Relaxed structures from a DFT study of W on Hf's site in HfZrO4 (P-1)

They can include metastable forms and reference structures, such as a clean host or a free molecule. Learned potentials proposed many of the starting structures, and made any amorphous part.

A periodic cell (Hf11O48WZr12, charge +2), relaxed in DD-RSH-CAM:
72
Lattice="-6.0065 5.1987 -5.2178 -6.0416 -5.2094 -5.2139 -3.3502 0.0228 10.493" pbc="T T T"
O -8.579 -0.874 -7.097
Zr -10.278 0.192 -6.686
Hf -7.379 -2.352 -6.32
Hf -7.358 2.794 -6.31
O -9.064 1.68 -6.002
O -10.935 -1.276 -5.32
O -11.383 1.256 -5.079
O -6.229 1.254 -5.102
O -6.15 -3.86 -4.978
O -8.131 -1.674 -4.475
O -8.117 3.491 -4.44
Hf -9.817 -2.813 -4.092
Hf -9.812 2.382 -4.123
Zr -12.062 -0.226 -3.661
Zr -6.923 -0.223 -3.721
O -8.609 0.892 -3.381
O -5.28 -1.487 -2.878
O -10.489 -1.34 -2.698
O -5.344 3.859 -2.719
O -5.753 -3.835 -2.518
O -5.772 1.306 -2.47
O -10.923 1.348 -2.449
O -12.799 -0.879 -1.774
O -7.603 -0.9 -1.842
O -2.534 -0.913 -1.844
O -7.661 4.292 -1.812
Zr -14.492 0.196 -1.467
Zr -9.34 0.219 -1.504
Zr -4.19 0.243 -1.491
Hf -6.489 -2.405 -1.052
Hf -6.46 2.799 -1.06
O -2.994 1.69 -0.752
O -8.169 -3.518 -0.723
O -8.171 1.703 -0.74
O -4.92 -1.27 -0.154
O -10.025 -1.258 -0.08
O -10.507 1.283 0.159
O -5.328 1.286 0.158
O -7.224 -1.698 0.8
O -12.372 -1.649 0.824
O -7.229 3.516 0.801
Hf -8.917 -2.815 1.142
Hf -8.921 2.39 1.132
Zr -11.111 -0.219 1.535
Zr -6.028 -0.209 1.541
Zr -0.927 -0.247 1.553
O -12.932 1.048 1.808
O -7.722 -4.269 1.924
O -7.721 0.912 1.88
O -2.572 0.924 1.875
O -9.611 -1.332 2.525
O -4.469 -1.34 2.502
O -9.572 3.879 2.534
O -10.065 -3.873 2.827
O -10.046 1.349 2.77
O -4.894 1.349 2.779
O -6.77 -0.896 3.436
Zr -8.443 0.237 3.749
Zr -3.351 0.227 3.737
Hf -5.585 -2.393 4.141
Hf -5.558 2.83 4.176
O -7.264 1.729 4.497
O -7.36 -3.423 4.581
O -9.099 -1.318 5.153
O -4.132 -1.265 5.157
O -9.164 3.97 5.154
O -4.446 1.295 5.408
O -6.517 -1.759 6.094
W -8.036 -2.836 6.378
Hf -8.02 2.41 6.361
Zr -5.139 -0.178 6.817
O -6.816 0.926 7.109

A periodic cell (Hf11O48WZr12, charge +1, net moment 1 μB), relaxed in DD-RSH-CAM:
72
Lattice="-6.0065 5.1987 -5.2178 -6.0416 -5.2094 -5.2139 -3.3502 0.0228 10.493" pbc="T T T"
O -8.569 -0.893 -7.078
Zr -10.26 0.201 -6.701
Hf -7.368 -2.38 -6.308
Hf -7.349 2.794 -6.305
O -9.05 1.682 -5.988
O -10.935 -1.284 -5.324
O -6.222 1.244 -5.093
O -11.371 1.256 -5.078
O -6.18 -3.899 -5.038
O -8.126 -1.692 -4.459
O -8.104 3.487 -4.432
Hf -9.816 -2.823 -4.104
Hf -9.798 2.372 -4.11
Zr -6.895 -0.256 -3.704
Zr -12.055 -0.229 -3.664
O -8.598 0.887 -3.368
O -5.268 -1.404 -2.799
O -10.487 -1.345 -2.704
O -5.341 3.857 -2.724
O -5.764 -3.838 -2.522
O -5.777 1.318 -2.469
O -10.921 1.343 -2.441
O -12.798 -0.892 -1.782
O -7.623 -0.912 -1.831
O -2.521 -0.911 -1.833
O -7.649 4.295 -1.812
Zr -14.497 0.199 -1.469
Zr -9.339 0.217 -1.5
Zr -4.206 0.216 -1.504
Hf -6.463 -2.397 -1.069
Hf -6.453 2.802 -1.065
O -3.001 1.684 -0.753
O -8.158 -3.517 -0.731
O -8.162 1.699 -0.738
O -10.032 -1.264 -0.083
O -4.908 -1.278 -0.124
O -10.493 1.28 0.17
O -5.333 1.273 0.153
O -12.369 -1.663 0.82
O -7.223 -1.697 0.795
O -7.222 3.513 0.802
Hf -8.918 -2.816 1.134
Hf -8.913 2.384 1.135
Zr -11.136 -0.219 1.548
Zr -6.024 -0.222 1.544
Zr -0.908 -0.234 1.539
O -7.716 -4.271 1.915
O -7.715 0.908 1.882
O -2.575 0.913 1.867
O -12.918 0.984 1.853
O -9.605 -1.335 2.526
O -4.462 -1.345 2.511
O -9.572 3.871 2.529
O -10.053 -3.868 2.81
O -10.038 1.345 2.782
O -4.891 1.344 2.775
O -6.775 -0.911 3.426
Zr -3.337 0.227 3.735
Zr -8.45 0.226 3.752
Hf -5.581 -2.386 4.166
Hf -5.556 2.825 4.172
O -7.258 1.713 4.499
O -7.329 -3.46 4.579
O -4.09 -1.269 5.148
O -9.149 3.953 5.15
O -9.114 -1.307 5.156
O -4.442 1.285 5.398
O -6.469 -1.698 6.073
W -8.026 -2.845 6.356
Hf -8.019 2.402 6.365
Zr -5.153 -0.201 6.801
O -6.807 0.944 7.121

A periodic cell (Hf11O48WZr12, net moment 2 μB), relaxed in DD-RSH-CAM:
72
Lattice="-6.0065 5.1987 -5.2178 -6.0416 -5.2094 -5.2139 -3.3502 0.0228 10.493" pbc="T T T"
O -8.565 -0.901 -7.049
Zr -10.243 0.233 -6.746
Hf -7.365 -2.397 -6.305
Hf -7.346 2.806 -6.305
O -9.046 1.701 -5.974
O -10.939 -1.27 -5.332
O -6.264 -3.923 -5.09
O -11.371 1.273 -5.083
O -6.234 1.251 -5.086
O -8.127 -1.7 -4.443
O -8.1 3.496 -4.429
Hf -9.827 -2.815 -4.112
Hf -9.8 2.382 -4.104
Zr -12.056 -0.218 -3.67
Zr -6.907 -0.248 -3.687
O -8.607 0.898 -3.361
O -5.326 -1.356 -2.729
O -10.494 -1.339 -2.712
O -5.343 3.866 -2.734
O -5.794 -3.827 -2.534
O -5.79 1.339 -2.467
O -10.93 1.346 -2.442
O -12.805 -0.897 -1.79
O -7.664 -0.911 -1.819
O -2.524 -0.897 -1.82
O -7.649 4.31 -1.814
Zr -14.501 0.222 -1.465
Zr -9.354 0.225 -1.49
Zr -4.228 0.213 -1.511
Hf -6.464 -2.385 -1.073
Hf -6.453 2.822 -1.074
O -3.03 1.706 -0.769
O -8.167 -3.505 -0.738
O -8.159 1.707 -0.74
O -10.046 -1.265 -0.092
O -4.91 -1.27 -0.104
O -10.479 1.281 0.171
O -5.346 1.275 0.151
O -12.363 -1.7 0.825
O -7.234 -1.69 0.794
O -7.221 3.518 0.799
Hf -8.938 -2.806 1.131
Hf -8.914 2.389 1.134
Zr -0.894 -0.212 1.522
Zr -11.185 -0.198 1.567
Zr -6.027 -0.222 1.552
O -7.724 -4.267 1.901
O -12.862 0.931 1.883
O -7.714 0.912 1.879
O -2.591 0.912 1.851
O -9.605 -1.333 2.535
O -4.464 -1.34 2.516
O -9.577 3.873 2.526
O -10.056 -3.856 2.787
O -4.902 1.349 2.77
O -10.027 1.355 2.79
O -6.784 -0.912 3.428
Zr -3.337 0.233 3.727
Zr -8.467 0.227 3.752
Hf -5.587 -2.385 4.185
Hf -5.567 2.827 4.167
O -7.27 1.712 4.494
O -7.303 -3.5 4.564
O -4.053 -1.266 5.134
O -9.136 3.948 5.146
O -9.129 -1.282 5.168
O -4.451 1.281 5.386
O -6.389 -1.707 6.068
W -8.061 -2.798 6.33
Hf -8.027 2.402 6.367
Zr -5.157 -0.215 6.79
O -6.831 0.922 7.107

A periodic cell (Hf11O48WZr12, charge -1, net moment 1 μB), relaxed in DD-RSH-CAM:
72
Lattice="-6.0065 5.1987 -5.2178 -6.0416 -5.2094 -5.2139 -3.3502 0.0228 10.493" pbc="T T T"
O -8.551 -0.894 -7.036
Zr -10.219 0.241 -6.74
Hf -7.349 -2.402 -6.306
Hf -7.333 2.82 -6.294
O -9.029 1.714 -5.964
O -10.941 -1.263 -5.33
O -6.402 -3.936 -5.178
O -11.35 1.285 -5.065
O -6.224 1.257 -5.08
O -8.133 -1.695 -4.444
O -8.073 3.509 -4.421
Hf -9.821 -2.816 -4.126
Hf -9.77 2.392 -4.097
Zr -6.89 -0.269 -3.69
Zr -12.051 -0.209 -3.668
O -8.595 0.9 -3.355
O -10.491 -1.338 -2.717
O -5.342 -1.339 -2.695
O -5.314 3.866 -2.732
O -5.811 -3.85 -2.487
O -5.787 1.348 -2.467
O -10.917 1.348 -2.433
O -12.793 -0.887 -1.781
O -7.672 -0.925 -1.82
O -2.51 -0.885 -1.816
O -7.634 4.309 -1.819
Zr -14.505 0.238 -1.453
Zr -9.344 0.224 -1.488
Zr -4.227 0.21 -1.513
Hf -6.45 -2.382 -1.069
Hf -6.445 2.833 -1.075
O -3.061 1.735 -0.797
O -8.155 -3.508 -0.738
O -8.147 1.706 -0.74
O -10.034 -1.272 -0.103
O -4.896 -1.266 -0.092
O -10.465 1.276 0.172
O -5.352 1.272 0.152
O -12.343 -1.719 0.832
O -7.228 -1.687 0.8
O -7.212 3.518 0.807
Hf -8.94 -2.811 1.122
Hf -8.905 2.389 1.135
Zr -0.833 -0.17 1.512
Zr -11.187 -0.195 1.582
Zr -6.022 -0.221 1.552
O -2.579 0.924 1.847
O -7.719 -4.267 1.894
O -12.819 0.903 1.909
O -7.706 0.913 1.876
O -9.584 -1.334 2.535
O -4.453 -1.334 2.518
O -9.567 3.869 2.53
O -10.049 -3.847 2.753
O -10.009 1.36 2.799
O -4.894 1.352 2.763
O -6.769 -0.901 3.434
Zr -3.318 0.233 3.716
Zr -8.466 0.227 3.76
Hf -5.582 -2.38 4.205
Hf -5.559 2.829 4.167
O -7.324 -3.473 4.522
O -7.263 1.717 4.486
O -4.018 -1.268 5.127
O -9.109 3.939 5.148
O -9.143 -1.252 5.151
O -4.445 1.273 5.366
O -6.332 -1.735 6.075
W -8.098 -2.848 6.308
Hf -8.016 2.402 6.367
Zr -5.156 -0.236 6.775
O -6.84 0.9 7.092

A periodic cell (Hf11O48WZr12, charge -2), relaxed in DD-RSH-CAM:
72
Lattice="-6.0065 5.1987 -5.2178 -6.0416 -5.2094 -5.2139 -3.3502 0.0228 10.493" pbc="T T T"
O -8.577 -0.887 -7.053
Zr -10.232 0.274 -6.748
Hf -7.374 -2.389 -6.316
Hf -7.341 2.835 -6.279
O -9.034 1.73 -5.956
O -10.978 -1.247 -5.336
O -6.474 -3.93 -5.215
O -6.229 1.262 -5.084
O -11.351 1.303 -5.041
O -8.195 -1.671 -4.491
O -8.073 3.511 -4.41
W -4.87 -2.846 -4.153
Hf -9.835 -2.804 -4.143
Hf -9.756 2.387 -4.073
Zr -6.841 -0.354 -3.682
Zr -12.066 -0.206 -3.671
O -8.602 0.876 -3.351
O -10.513 -1.343 -2.725
O -5.33 3.867 -2.729
O -5.267 -1.285 -2.609
O -5.804 1.359 -2.464
O -5.903 -3.903 -2.414
O -10.931 1.34 -2.42
O -7.687 -0.97 -1.833
O -12.811 -0.889 -1.791
O -2.507 -0.86 -1.798
O -7.671 4.298 -1.819
Zr -9.346 0.22 -1.503
Zr -4.256 0.216 -1.497
Zr -14.524 0.252 -1.456
Hf -6.463 2.843 -1.086
Hf -6.453 -2.386 -1.048
O -3.09 1.761 -0.813
O -8.174 -3.516 -0.726
O -8.163 1.698 -0.739
O -10.051 -1.274 -0.116
O -4.907 -1.257 -0.048
O -10.486 1.28 0.176
O -5.377 1.278 0.154
O -12.361 -1.721 0.825
O -7.252 -1.68 0.802
O -7.24 3.527 0.802
Hf -8.968 -2.807 1.116
Hf -8.927 2.391 1.132
Zr -0.826 -0.126 1.517
Zr -11.228 -0.183 1.58
Zr -6.032 -0.223 1.562
O -2.61 0.937 1.849
O -7.732 -4.258 1.89
O -12.864 0.893 1.906
O -7.724 0.921 1.873
O -9.606 -1.324 2.522
O -4.472 -1.34 2.537
O -9.588 3.868 2.525
O -10.066 -3.836 2.734
O -4.922 1.346 2.767
O -10.039 1.37 2.796
O -6.794 -0.9 3.432
Zr -3.339 0.229 3.716
Zr -8.495 0.241 3.756
Hf -5.637 -2.391 4.23
Hf -5.58 2.831 4.162
O -7.362 -3.486 4.524
O -7.277 1.72 4.484
O -4.054 -1.271 5.138
O -9.154 -1.225 5.122
O -9.108 3.949 5.146
O -4.469 1.272 5.361
O -6.389 -1.716 6.078
Hf -8.044 2.403 6.372
Zr -5.189 -0.238 6.778
O -6.859 0.909 7.093
